Relaxed structures from a DFT study of randomly placed Al atoms on Pd sites in Pd2Al3 (P-3m1); 6.0 per 100 lattice sites, or 15% of the Pd sites

They can include metastable forms, forms that only their symmetry keeps from distorting, and reference structures, such as a clean host or a free molecule. Many lattices were held, and may come from another functional. Learned potentials proposed many of the starting structures, and made any amorphous part.

A periodic cell (132 Al and 68 Pd atoms), relaxed in PBEsol with the lattice free:
200
Lattice="-6.3492 11.0221 5.1196 12.7512 7.3746 0.0083 -2.1392 3.694 -15.4293" pbc="T T T"
Al -2.125 3.714 -15.394
Pd 2.102 6.192 -14.648
Pd 8.493 9.858 -14.604
Al -2.105 8.615 -13.704
Al 2.045 8.598 -13.654
Al -0.003 4.88 -13.613
Al 6.535 8.539 -13.559
Al 8.471 12.284 -13.588
Al 4.268 12.421 -13.578
Al -2.118 6.089 -12.21
Al 2.075 6.122 -12.206
Al -4.329 9.86 -12.237
Al 0.016 9.964 -12.226
Al 4.437 9.94 -12.142
Al 8.523 9.859 -12.08
Al 2.136 13.543 -12.108
Al 6.389 13.505 -12.076
Pd 6.398 8.626 -11.075
Al -2.146 8.655 -11.11
Al 2.202 8.689 -11.104
Pd -4.239 12.162 -11.051
Pd 0.017 12.296 -11.09
Pd 4.253 12.275 -11.088
Pd -2.137 15.898 -11.087
Pd 2.142 15.967 -11.09
Pd 4.21 19.677 -11.09
Pd -0.033 4.979 -10.979
Pd 8.615 12.317 -11.011
Pd 6.439 16.033 -11.029
Al 0.031 7.386 -10.501
Al 10.625 10.918 -10.358
Al 8.419 14.695 -10.378
Al 6.257 18.488 -10.385
Al 4.382 7.379 -10.258
Al 6.386 11.065 -10.255
Al -4.254 14.711 -10.305
Al 0.013 14.746 -10.295
Al 4.271 14.751 -10.326
Al 2.12 18.425 -10.325
Al -2.061 11.171 -10.243
Al 2.093 11.178 -10.135
Pd -0.047 9.726 -9.606
Al -4.292 9.837 -9.56
Pd 4.115 9.765 -9.573
Al -2.126 6.088 -9.53
Al 2.112 6.093 -9.537
Pd 8.485 9.813 -9.454
Pd -6.359 13.498 -9.491
Pd -2.123 13.534 -9.471
Pd 6.358 13.495 -9.458
Pd 2.143 13.557 -9.502
Pd 0.005 17.189 -9.474
Pd 4.232 17.187 -9.474
Al -0.009 12.328 -8.471
Al -2.092 15.955 -8.458
Al 2.131 15.991 -8.455
Al 4.231 19.627 -8.475
Al -0.031 4.704 -8.383
Al -2.142 8.573 -8.419
Al 2.047 8.611 -8.422
Al 6.418 8.624 -8.447
Al 8.396 12.184 -8.417
Al 4.271 12.315 -8.449
Al -4.262 12.402 -8.447
Al 6.231 15.917 -8.426
Al 4.292 9.848 -7.095
Al 2.15 13.532 -7.066
Al 2.033 6.09 -6.98
Al 6.379 6.166 -7.037
Al -0.086 9.838 -7.015
Al -6.417 13.441 -6.977
Al -2.146 13.492 -6.978
Al 0.022 17.172 -6.966
Al 4.22 17.18 -6.952
Al 0.006 2.367 -6.938
Al -2.114 6.081 -6.919
Al -4.288 9.805 -6.947
Al 8.559 9.812 -6.943
Al 6.401 13.505 -6.944
Pd -2.117 8.572 -5.969
Pd 2.118 8.565 -5.953
Pd -4.248 12.193 -5.977
Pd 8.55 12.291 -5.95
Pd 6.419 15.951 -5.959
Pd 4.253 19.565 -5.958
Al 4.259 4.775 -5.888
Pd 0.026 4.91 -5.93
Pd 10.666 8.609 -5.938
Pd 0.017 12.325 -5.945
Pd 2.116 15.827 -5.864
Pd -2.285 16.033 -5.893
Pd 6.278 8.578 -5.83
Pd 4.171 12.188 -5.817
Al 2.03 10.989 -5.551
Al 4.184 7.338 -5.495
Al -0.123 14.781 -5.387
Al 8.601 7.447 -5.271
Al 6.467 11.098 -5.288
Al -4.281 14.574 -5.306
Al 4.344 14.743 -5.278
Al -2.13 11.013 -5.16
Al 2.143 18.37 -5.172
Al -2.113 3.669 -5.111
Al -0.008 7.342 -5.121
Al 8.512 14.72 -5.113
Al 6.364 18.372 -5.119
Al 2.032 3.593 -4.974
Pd 2.274 6.075 -4.402
Al 6.39 6.277 -4.415
Pd 0.028 9.816 -4.382
Al 4.239 9.835 -4.411
Pd -6.362 13.446 -4.366
Pd -2.118 13.477 -4.374
Al 2.109 13.487 -4.424
Pd 0.028 17.137 -4.353
Pd -0.037 2.429 -4.324
Pd -2.114 6.129 -4.341
Pd -4.247 9.785 -4.345
Pd 8.505 9.836 -4.333
Pd 6.394 13.494 -4.349
Pd 4.263 17.143 -4.336
Al -4.307 12.185 -3.354
Al -0.049 4.894 -3.336
Al -2.199 8.538 -3.347
Al 2.057 8.511 -3.343
Al 10.62 8.598 -3.305
Al -0.074 12.208 -3.342
Al 8.507 12.29 -3.317
Al 4.398 12.388 -3.255
Al -2.044 15.84 -3.329
Al 6.386 15.934 -3.319
Al 2.199 16.052 -3.272
Al 4.265 19.595 -3.334
Al 4.257 4.888 -3.228
Al 6.535 8.733 -3.218
Al 2.095 6.052 -1.883
Al 6.435 6.169 -1.892
Al -0.168 9.73 -1.928
Al -2.266 13.333 -1.921
Al 0.015 2.476 -1.824
Al -2.126 6.132 -1.83
Al -4.258 9.785 -1.819
Al 4.341 9.884 -1.826
Al 8.609 9.906 -1.79
Al 6.46 13.532 -1.799
Al 2.212 13.586 -1.821
Al 4.329 17.176 -1.811
Pd 0.028 4.932 -0.835
Pd 4.351 4.979 -0.765
Pd -2.134 8.584 -0.808
Al 2.079 8.66 -0.77
Pd 10.693 8.65 -0.787
Pd -4.234 12.223 -0.801
Al 0.034 12.251 -0.754
Pd 4.232 12.269 -0.801
Pd 8.519 12.281 -0.788
Pd 6.384 15.946 -0.793
Pd 6.401 8.527 -0.747
Pd 2.012 15.996 -0.735
Al 2.144 3.701 -0.074
Al 8.628 7.456 -0.105
Al -2.104 3.69 -0.001
Al 4.269 7.39 -0.011
Al 6.404 11.063 -0.007
Al 4.277 14.741 -0.001
Al 8.503 14.728 0.016
Al 6.389 18.377 0.021
Al -0.095 7.35 0.087
Al -2.193 10.983 0.13
Al 2.243 11.115 0.374
Al 0.099 14.742 0.367
Al 6.462 6.117 0.746
Pd 2.132 6.265 0.7
Pd 0.092 9.886 0.652
Pd -2.005 13.505 0.672
Pd 0.04 2.487 0.788
Pd -2.139 6.113 0.771
Pd -4.266 9.781 0.822
Pd 4.264 9.783 0.765
Pd 8.514 9.837 0.834
Pd 2.151 13.514 0.817
Pd 6.384 13.499 0.804
Pd 4.248 17.172 0.803
Al -2.146 8.606 1.817
Al -4.275 12.223 1.81
Al 4.354 12.302 1.84
Al 8.462 12.256 1.836
Al 6.381 15.938 1.826
Al 2.145 8.657 1.879
Al 0.009 12.235 1.909
Al 2.307 15.926 1.9
Al -4.257 9.812 3.327
Al -0.012 9.782 3.298
Al -2.135 13.428 3.281
Al 2.184 13.449 3.349
Al 6.396 13.523 3.335
Al 4.328 17.225 3.33
Pd -4.209 12.257 4.313
Pd 2.06 15.998 4.406
Al 0.03 14.587 4.985

A periodic cell (132 Al and 68 Pd atoms), relaxed in PBEsol with the lattice free:
200
Lattice="4.2331 -7.3826 10.2747 -12.7136 -7.3787 0.0088 6.353 -11.049 -10.2586" pbc="T T T"
Al 6.267 -11.08 -10.203
Al -2.07 -16.012 -9.592
Pd 4.176 -12.236 -9.455
Al 2.129 -13.52 -8.427
Al 4.232 -9.817 -8.441
Al -2.027 -13.355 -8.255
Al -4.426 -17.421 -8.241
Al 2.25 -16.062 -7.082
Al -2.207 -16.032 -7.073
Al 4.248 -12.263 -7.028
Al 0.112 -12.062 -7.02
Al -4.203 -19.819 -6.92
Al -6.45 -15.89 -6.932
Al 0.043 -14.75 -6.236
Pd -6.407 -13.481 -5.903
Pd 6.31 -13.422 -5.873
Pd 4.268 -9.896 -5.879
Al -0.046 -9.676 -5.884
Pd 0.038 -17.161 -5.813
Pd -4.05 -17.095 -5.794
Pd -2.005 -13.511 -5.768
Pd 2.131 -13.5 -5.798
Al -6.185 -18.332 -5.345
Al 4.298 -14.783 -5.34
Al -2.088 -18.543 -5.206
Al -4.312 -14.657 -5.199
Al 2.124 -11.029 -5.246
Al -2.216 -11.058 -5.109
Al 4.212 -7.364 -5.089
Al 0.008 -7.197 -4.987
Al -1.977 -15.885 -4.416
Al 2.003 -15.914 -4.427
Al 0.002 -12.541 -4.359
Al 4.352 -12.241 -4.378
Pd 1.998 -8.668 -4.421
Pd -2 -8.649 -4.405
Pd -4.206 -19.666 -4.294
Pd 0.006 -19.693 -4.308
Pd -6.346 -15.96 -4.323
Pd 6.328 -15.972 -4.339
Pd -8.499 -12.288 -4.316
Pd -4.27 -12.275 -4.315
Al -2.129 -6.067 -3.358
Al -2.124 -20.929 -3.304
Al -4.329 -17.248 -3.262
Al 4.3 -17.238 -3.286
Al 6.499 -13.614 -3.272
Al -6.384 -13.512 -3.297
Al -8.473 -9.841 -3.313
Al -4.277 -9.829 -3.304
Al 4.281 -9.694 -3.273
Al 2.146 -6.104 -3.315
Al 0 -17.288 -3.241
Al -2.312 -13.476 -3.194
Al 2.255 -13.509 -3.204
Al 0.019 -9.922 -3.2
Al -2.312 -23.453 -1.882
Al -2.127 -8.593 -1.929
Al 2.122 -8.568 -1.932
Al -4.241 -19.65 -1.79
Al -0.014 -19.563 -1.849
Al 4.272 -19.649 -1.811
Al -2.144 -15.999 -1.781
Al 2.111 -16.006 -1.793
Al 6.343 -15.987 -1.796
Al -6.317 -15.937 -1.787
Al -0.023 -12.37 -1.763
Al -8.465 -12.274 -1.811
Al -4.308 -12.228 -1.785
Al 4.32 -12.237 -1.774
Al -6.371 -8.651 -1.796
Al 0.117 -4.779 -1.841
Pd -4.225 -17.217 -0.793
Pd -0.018 -17.211 -0.775
Pd 4.196 -17.213 -0.806
Pd 8.442 -17.199 -0.781
Pd -2.115 -13.58 -0.775
Pd 2.118 -13.552 -0.791
Pd -6.32 -13.491 -0.797
Pd 6.357 -13.514 -0.796
Pd -8.49 -9.878 -0.798
Pd 2.131 -6.208 -0.769
Al -2.179 -6.053 -0.776
Pd 0.013 -2.427 -0.787
Al -1.903 -21.052 -0.656
Al 1.94 -21.004 -0.658
Pd -4.114 -9.764 -0.741
Pd -0.021 -9.761 -0.667
Pd 4.124 -9.774 -0.749
Pd -6.467 -6.083 -0.733
Al 0.001 -7.312 -0.246
Al -8.383 -14.691 -0.116
Al -2.119 -11.193 -0.073
Al 2.102 -11.153 -0.095
Al -4.379 -7.38 -0.083
Al -6.358 -18.415 0.002
Al 6.315 -18.422 -0.007
Al -4.25 -14.758 0.041
Al 4.247 -14.729 -0.004
Al -6.348 -11.063 0.001
Al -8.454 -7.525 -0.034
Al 2.112 -3.69 0.029
Al -2.127 -18.387 0.129
Al 2.089 -18.348 0.111
Al -0.013 -14.764 0.107
Al 8.406 -14.777 0.1
Al -6.208 -3.676 0.08
Al -2.099 -3.551 0.079
Pd -2.053 -23.328 0.742
Pd 0.011 -19.751 0.74
Al 2.132 -8.61 0.738
Pd -4.099 -5.014 0.72
Pd -4.215 -19.684 0.759
Pd 4.139 -19.695 0.775
Pd -6.369 -15.983 0.805
Pd -2.135 -15.971 0.837
Pd 6.319 -15.987 0.822
Pd 2.107 -15.936 0.817
Pd -8.483 -12.305 0.801
Pd -4.231 -12.304 0.807
Pd 0.004 -12.31 0.817
Pd 4.234 -12.272 0.806
Al -2.112 -8.659 0.754
Pd -6.351 -8.637 0.835
Pd -10.609 -8.529 0.782
Pd -0.076 -4.958 0.766
Al -0.015 -22.132 1.414
Al -4.267 -17.19 1.836
Al -0.043 -17.194 1.835
Al 4.215 -17.079 1.784
Al -6.366 -13.528 1.819
Al 2.139 -13.46 1.83
Al 6.327 -13.454 1.814
Al -8.47 -9.899 1.816
Al 2.137 -6.039 1.833
Al 0.008 -2.466 1.825
Al -2.135 -13.538 1.85
Al -4.333 -9.959 1.863
Al 0.024 -10.017 1.911
Al 4.363 -9.901 1.862
Al -6.278 -6.258 1.891
Al -1.997 -6.208 1.916
Al -2.315 -20.768 1.951
Al -4.342 -19.594 3.349
Al -0.08 -19.604 3.341
Al -6.348 -15.958 3.339
Al -2.152 -15.972 3.349
Al 1.949 -15.851 3.28
Al 6.49 -15.846 3.283
Al -4.24 -12.37 3.319
Al -8.451 -12.329 3.319
Al 4.227 -12.294 3.343
Al -6.379 -8.691 3.338
Al 2.132 -8.602 3.348
Al 0.056 -4.897 3.32
Al -0.023 -12.385 3.354
Al -2.134 -8.69 3.367
Pd -0.028 -17.191 4.347
Pd -6.362 -13.548 4.341
Pd 6.346 -13.503 4.344
Pd -8.475 -9.899 4.334
Pd -4.24 -9.902 4.333
Pd -0.015 -9.835 4.347
Pd 4.232 -9.823 4.34
Pd 2.105 -6.162 4.315
Pd -4.258 -17.196 4.361
Pd -2.132 -13.54 4.369
Pd 2.109 -13.511 4.353
Pd -2.206 -6.172 4.407
Al -4.247 -7.501 5.038
Al -6.365 -11.103 5.084
Al 2.103 -11.046 5.112
Al -0.02 -7.385 5.138
Al 4.221 -7.379 5.111
Al 2.109 -3.719 5.128
Al -6.372 -18.412 5.173
Al -2.158 -18.424 5.172
Al -4.241 -14.765 5.156
Al -0.002 -14.765 5.179
Al -2.117 -11.1 5.17
Pd -8.487 -12.315 5.936
Pd -4.267 -12.307 5.916
Pd -0.008 -12.3 5.947
Pd 2.102 -8.601 5.937
Pd -6.37 -15.96 5.967
Pd -2.123 -15.987 5.977
Pd 4.228 -12.216 5.971
Pd -2.136 -8.634 5.967
Al -6.404 -13.558 6.941
Al -4.226 -9.839 6.946
Al 0.022 -9.809 6.947
Al 2.029 -6.195 6.927
Al -2.096 -13.595 6.963
Al 4.196 -9.764 6.952
Al -4.177 -12.353 8.316
Al -0.153 -12.188 8.405
Al -6.366 -16.077 8.453
Al 2.106 -8.595 8.453
Pd -0.004 -9.824 9.478
Al -6.379 -13.304 9.603

A periodic cell (132 Al and 68 Pd atoms), relaxed in PBEsol with the lattice free:
200
Lattice="4.2462 -7.3231 10.2539 10.6652 -3.7178 -10.3144 10.6078 11.011 5.1488" pbc="T T T"
Al 12.791 -2.495 -8.5
Al 10.666 -1.446 -7.038
Pd 8.533 -2.527 -5.986
Pd 12.78 -2.474 -5.959
Pd 14.849 1.257 -5.995
Al 16.906 0.043 -5.298
Al 14.901 -3.713 -5.185
Al 8.445 -0.163 -5.189
Al 10.66 -3.693 -5.129
Al 21.253 7.287 -5.129
Al 12.881 -0.08 -5.005
Al 14.876 3.582 -4.893
Pd 12.668 2.452 -4.489
Pd 12.775 -4.93 -4.379
Pd 6.359 -1.263 -4.378
Pd 14.954 -1.275 -4.364
Pd 10.641 -1.111 -4.442
Pd 17.054 2.515 -4.399
Pd 19.06 6.007 -4.433
Al 10.646 -6.159 -3.365
Al 14.851 -6.168 -3.376
Al 12.772 -2.506 -3.364
Al 16.892 -2.555 -3.301
Al 8.538 -2.499 -3.344
Al 10.666 1.213 -3.279
Al 14.959 1.156 -3.345
Al 19.135 1.323 -3.297
Al 21.282 4.88 -3.349
Al 17.083 4.877 -3.201
Al 12.739 -4.945 -1.876
Al 6.398 -1.317 -1.936
Al 10.624 -1.27 -1.881
Al 14.843 -1.224 -1.85
Al 12.823 2.404 -1.867
Al 8.54 -4.935 -1.84
Al 19.085 -1.179 -1.826
Al 8.459 2.334 -1.846
Al 17.002 2.423 -1.821
Al 19.192 6.09 -1.843
Al 14.909 6.16 -1.735
Pd 12.692 -2.439 -0.864
Pd 10.648 -6.146 -0.84
Pd 15.002 -6.094 -0.81
Pd 16.971 -2.558 -0.797
Pd 8.443 -2.421 -0.782
Pd 10.658 1.248 -0.84
Pd 14.896 1.204 -0.842
Pd 19.153 1.178 -0.83
Pd 12.784 4.879 -0.799
Pd 17 4.88 -0.769
Pd 21.262 4.862 -0.834
Pd 4.353 -2.421 -0.734
Pd 6.39 1.074 -0.734
Al 14.764 -3.645 -0.241
Al 12.785 -7.358 -0.098
Al 6.396 -3.806 -0.084
Al 4.152 0.032 -0.144
Al 8.598 0.025 -0.109
Al 12.777 -0.025 -0.058
Al 6.305 3.545 -0.061
Al 10.623 -3.704 -0.042
Al 17.017 -0.029 -0.025
Al 14.916 3.644 0.018
Al 19.152 3.651 -0.029
Al 12.745 7.336 0.03
Al 10.749 3.61 0.077
Al 17.012 7.313 0.058
Al 17.016 -4.907 0.621
Pd 14.907 -8.59 0.734
Pd 12.787 -4.929 0.727
Al 6.371 -1.238 0.712
Pd 8.512 2.552 0.718
Pd 10.528 6.034 0.745
Pd 8.523 -4.919 0.779
Pd 14.893 -1.266 0.763
Pd 19.153 -1.309 0.756
Pd 2.113 -1.185 0.809
Pd 10.627 -1.227 0.757
Pd 4.234 2.424 0.816
Pd 12.808 2.414 0.776
Pd 17.052 2.404 0.777
Pd 21.262 2.41 0.772
Pd 14.862 6.1 0.839
Pd 19.15 6.093 0.791
Al 14.822 -6.241 1.746
Al 12.754 -2.485 1.748
Al 10.679 1.173 1.746
Al 12.77 -9.807 1.751
Al 19.121 -6.291 1.803
Al 10.613 -6.13 1.798
Al 4.145 -2.506 1.841
Al 8.575 -2.542 1.799
Al 16.97 -2.386 1.776
Al 21.32 -2.378 1.794
Al 14.971 1.186 1.765
Al 19.159 1.23 1.805
Al 23.389 1.248 1.775
Al 17.049 4.848 1.815
Al 12.766 4.908 1.796
Al 14.831 8.571 1.842
Al 6.345 1.308 1.863
Al 8.501 4.88 1.927
Al 17.041 -4.968 3.165
Al 12.732 -4.904 3.181
Al 10.665 -1.332 3.231
Al 14.74 -1.187 3.247
Al 19.156 -1.233 3.211
Al 8.525 2.411 3.214
Al 12.912 2.385 3.215
Al 10.666 -8.575 3.292
Al 8.5 -4.947 3.301
Al 2.097 -1.193 3.331
Al 6.335 -1.22 3.308
Al 4.199 2.397 3.348
Al 17.029 2.413 3.298
Al 21.263 2.435 3.293
Al 6.354 6.083 3.318
Al 10.565 6.178 3.283
Al 15.004 6.155 3.295
Al 12.725 9.777 3.324
Al 14.897 -6.179 4.312
Pd 6.386 -6.109 4.314
Pd 12.749 -2.555 4.339
Al 17.004 -2.472 4.347
Pd 4.243 -2.432 4.306
Pd 8.449 -2.443 4.267
Al 10.691 1.216 4.35
Pd 14.874 1.208 4.298
Pd 23.427 1.229 4.284
Pd 17.016 4.822 4.317
Pd 10.614 8.552 4.32
Pd 10.725 -6.062 4.387
Al 21.304 -2.482 4.392
Pd 19.149 1.053 4.382
Pd 6.469 1.293 4.382
Pd 8.484 4.774 4.421
Al 12.761 4.899 4.396
Al 10.506 -3.597 4.975
Al 8.512 -7.327 5.083
Al 6.362 -3.68 5.131
Al 8.443 -0.098 5.115
Al 16.948 0.094 5.13
Al 21.363 0.108 5.109
Al 19.145 3.632 5.071
Al 14.799 -3.699 5.231
Al 12.885 -0.062 5.219
Al 14.949 3.598 5.244
Al 12.759 7.456 5.212
Al 8.625 7.272 5.261
Al 10.571 3.695 5.395
Pd 10.652 -1.089 5.821
Pd 12.675 2.455 5.807
Pd 4.242 -4.867 5.908
Pd 8.507 -4.877 5.934
Al 12.629 -4.941 5.855
Pd 15.003 -1.303 5.875
Pd 6.344 -1.233 5.891
Al 19.166 -1.174 5.902
Al 8.37 2.441 5.907
Pd 17.048 2.44 5.943
Pd 21.263 2.468 5.933
Pd 14.784 6.048 5.863
Pd 10.739 6.086 5.906
Al 6.357 -6.118 6.917
Al 8.485 -2.468 6.919
Al 12.783 -2.389 6.928
Al 14.889 1.254 6.93
Al 17.011 4.894 6.943
Al 10.458 -6.204 6.997
Al 17.033 -2.484 7.015
Al 10.637 1.273 7.031
Al 19.145 1.371 7.006
Al 12.777 4.904 7.057
Al 6.356 -1.292 8.319
Al 10.614 -1.248 8.312
Al 4.242 -4.875 8.422
Al 8.448 -4.889 8.441
Al 14.988 -1.154 8.396
Al 12.79 2.475 8.429
Al 14.891 6.104 8.446
Al 16.997 2.47 8.459
Al 10.636 6.155 8.467
Pd 6.324 -6.115 9.424
Pd 14.893 1.233 9.435
Al 12.762 -2.457 9.507
Pd 8.54 -2.347 9.531
Pd 10.652 1.151 9.504
Pd 19.127 1.226 9.478
Pd 12.736 4.894 9.5
Al 8.473 0.101 9.868
Al 6.382 -3.745 10.131
Al 12.817 0.115 10.262
Al 10.609 3.689 10.265
Al 14.872 3.687 10.279
Al 12.724 7.358 10.252
Al 10.578 -1.19 10.99
Pd 17 2.447 11.06
Pd 12.728 2.487 11.075
Al 14.902 1.262 12.051
Al 12.89 2.561 13.55

A periodic cell (120 Al and 80 Pd atoms), relaxed in PBEsol with the lattice free:
200
Lattice="-6.3184 10.9431 5.1416 12.6413 7.2983 -0.0009 -2.1032 3.645 -15.4157" pbc="T T T"
Al -2.103 3.645 -15.412
Al 4.218 7.294 -15.413
Pd 2.109 6.078 -14.616
Pd 8.43 9.727 -14.616
Al 0.002 4.861 -13.594
Al -2.104 8.509 -13.593
Al 2.109 8.509 -13.594
Al 6.323 8.51 -13.595
Al 4.217 12.157 -13.594
Al 8.43 12.158 -13.594
Al -2.103 6.078 -12.1
Al 2.11 6.079 -12.1
Al -4.209 9.726 -12.099
Al 0.004 9.726 -12.099
Al 4.218 9.727 -12.1
Al 8.431 9.728 -12.101
Al 2.112 13.374 -12.099
Al 6.325 13.375 -12.1
Pd 0.004 4.862 -11.078
Pd -2.102 8.509 -11.077
Pd 2.111 8.51 -11.078
Pd 6.325 8.511 -11.079
Pd -4.208 12.157 -11.076
Pd 0.006 12.158 -11.077
Pd 4.219 12.158 -11.078
Pd 8.432 12.159 -11.078
Pd -2.1 15.805 -11.076
Pd 2.113 15.806 -11.077
Pd 6.326 15.807 -11.077
Pd 4.22 19.454 -11.076
Al -2.103 3.646 -10.274
Al -4.209 7.294 -10.273
Al 0.004 7.295 -10.273
Al 4.217 7.295 -10.275
Al -6.316 10.941 -10.272
Al -2.102 10.942 -10.273
Al 2.111 10.943 -10.274
Al 6.325 10.944 -10.274
Al -4.208 14.589 -10.272
Al 0.005 14.59 -10.273
Al 4.219 14.591 -10.273
Al 2.112 18.238 -10.272
Pd -2.105 6.078 -9.476
Pd 2.109 6.079 -9.477
Pd -4.211 9.726 -9.475
Pd 0.003 9.727 -9.476
Pd 4.216 9.727 -9.477
Pd 8.429 9.728 -9.477
Pd -6.317 13.373 -9.474
Pd -2.103 13.374 -9.475
Pd 2.11 13.375 -9.476
Pd 6.323 13.376 -9.477
Pd 0.004 17.022 -9.475
Pd 4.217 17.023 -9.476
Al 0.002 4.862 -8.455
Al -2.104 8.51 -8.454
Al 2.109 8.51 -8.455
Al 6.322 8.511 -8.456
Al -4.211 12.157 -8.453
Al 0.003 12.158 -8.454
Al 4.216 12.158 -8.455
Al 8.43 12.159 -8.456
Al -2.103 15.805 -8.453
Al 2.11 15.806 -8.454
Al 6.324 15.807 -8.455
Al 4.218 19.454 -8.454
Al 0.002 2.432 -6.962
Al -2.104 6.079 -6.961
Al 2.109 6.08 -6.962
Al 6.323 6.08 -6.963
Al -4.21 9.727 -6.96
Al 0.004 9.727 -6.961
Al 4.217 9.728 -6.961
Al 8.43 9.729 -6.962
Al -6.316 13.374 -6.959
Al -2.102 13.375 -6.96
Al 2.111 13.375 -6.961
Al 6.324 13.376 -6.961
Al 0.005 17.023 -6.96
Al 4.218 17.024 -6.96
Pd 0.003 4.862 -5.939
Pd 4.217 4.863 -5.94
Pd -2.102 8.51 -5.938
Pd 2.111 8.511 -5.939
Pd 6.324 8.511 -5.94
Pd 10.537 8.512 -5.94
Pd -4.208 12.158 -5.937
Pd 0.005 12.159 -5.938
Pd 4.218 12.159 -5.939
Pd 8.432 12.16 -5.94
Pd -2.101 15.806 -5.937
Pd 2.112 15.806 -5.938
Pd 6.326 15.808 -5.939
Pd 4.22 19.455 -5.938
Al -2.104 3.647 -5.136
Al 2.109 3.648 -5.136
Al -4.21 7.294 -5.135
Al 0.003 7.295 -5.135
Al 4.216 7.296 -5.136
Al 8.429 7.297 -5.137
Al -6.316 10.942 -5.133
Al -2.103 10.943 -5.133
Al 2.11 10.943 -5.135
Al 6.324 10.944 -5.136
Al -4.209 14.59 -5.133
Al 0.005 14.591 -5.134
Al 4.218 14.592 -5.135
Al 2.112 18.239 -5.133
Pd 0 2.431 -4.338
Pd -2.106 6.079 -4.338
Pd 2.108 6.08 -4.338
Pd 6.321 6.08 -4.339
Pd -4.211 9.726 -4.336
Pd 0.002 9.727 -4.337
Pd 4.215 9.728 -4.338
Pd 8.428 9.729 -4.339
Pd -6.317 13.374 -4.336
Pd -2.104 13.375 -4.336
Pd 2.11 13.376 -4.337
Pd 6.323 13.376 -4.338
Pd 0.004 17.023 -4.336
Pd 4.217 17.024 -4.337
Al 0 4.862 -3.317
Al 4.214 4.864 -3.317
Al -2.105 8.51 -3.316
Al 2.108 8.511 -3.316
Al 6.321 8.511 -3.317
Al 10.534 8.512 -3.318
Al -4.211 12.158 -3.315
Al 0.003 12.158 -3.315
Al 4.216 12.159 -3.316
Al 8.429 12.16 -3.317
Al -2.104 15.806 -3.314
Al 2.11 15.807 -3.315
Al 6.323 15.807 -3.316
Al 4.217 19.454 -3.315
Al 0.001 2.432 -1.823
Al -2.105 6.079 -1.822
Al 2.108 6.08 -1.823
Al 6.322 6.081 -1.824
Al -4.211 9.727 -1.821
Al 0.002 9.728 -1.822
Al 4.216 9.729 -1.823
Al 8.429 9.729 -1.823
Al -2.103 13.375 -1.821
Al 2.11 13.376 -1.822
Al 6.323 13.377 -1.823
Al 4.218 17.024 -1.821
Pd 0.002 4.863 -0.8
Pd 4.215 4.864 -0.801
Pd -2.104 8.511 -0.799
Pd 2.109 8.512 -0.8
Pd 6.323 8.512 -0.801
Pd 10.536 8.513 -0.801
Pd -4.209 12.158 -0.799
Pd 0.004 12.159 -0.799
Pd 4.217 12.16 -0.8
Pd 8.43 12.161 -0.801
Pd 2.111 15.807 -0.799
Pd 6.324 15.808 -0.8
Al -2.106 3.648 0.004
Al 2.108 3.649 0.003
Al -4.211 7.295 0.004
Al 0.002 7.296 0.004
Al 4.215 7.297 0.003
Al 8.428 7.298 0.003
Al -6.317 10.942 0.006
Al -2.104 10.943 0.005
Al 2.109 10.944 0.004
Al 6.322 10.945 0.003
Al 0.004 14.591 0.005
Al 4.217 14.592 0.005
Pd -0.001 2.432 0.801
Pd -2.107 6.08 0.802
Pd 2.106 6.081 0.801
Pd 6.32 6.081 0.8
Pd -4.213 9.727 0.802
Pd 0.001 9.728 0.802
Pd 4.214 9.729 0.801
Pd 8.427 9.73 0.8
Pd -2.105 13.375 0.803
Pd 2.108 13.376 0.802
Pd 6.321 13.377 0.801
Pd 4.215 17.024 0.802
Al -2.107 8.511 1.824
Al 2.107 8.511 1.823
Al -4.212 12.158 1.824
Al 0.001 12.159 1.824
Al 4.214 12.16 1.823
Al 8.427 12.161 1.822
Al 2.108 15.807 1.824
Al 6.321 15.808 1.823
Al -4.212 9.728 3.318
Al 0.002 9.729 3.317
Al -2.105 13.376 3.318
Al 2.109 13.377 3.317
Al 6.322 13.378 3.317
Al 4.216 17.026 3.318
Pd -4.211 12.159 4.34
Pd 2.11 15.808 4.34
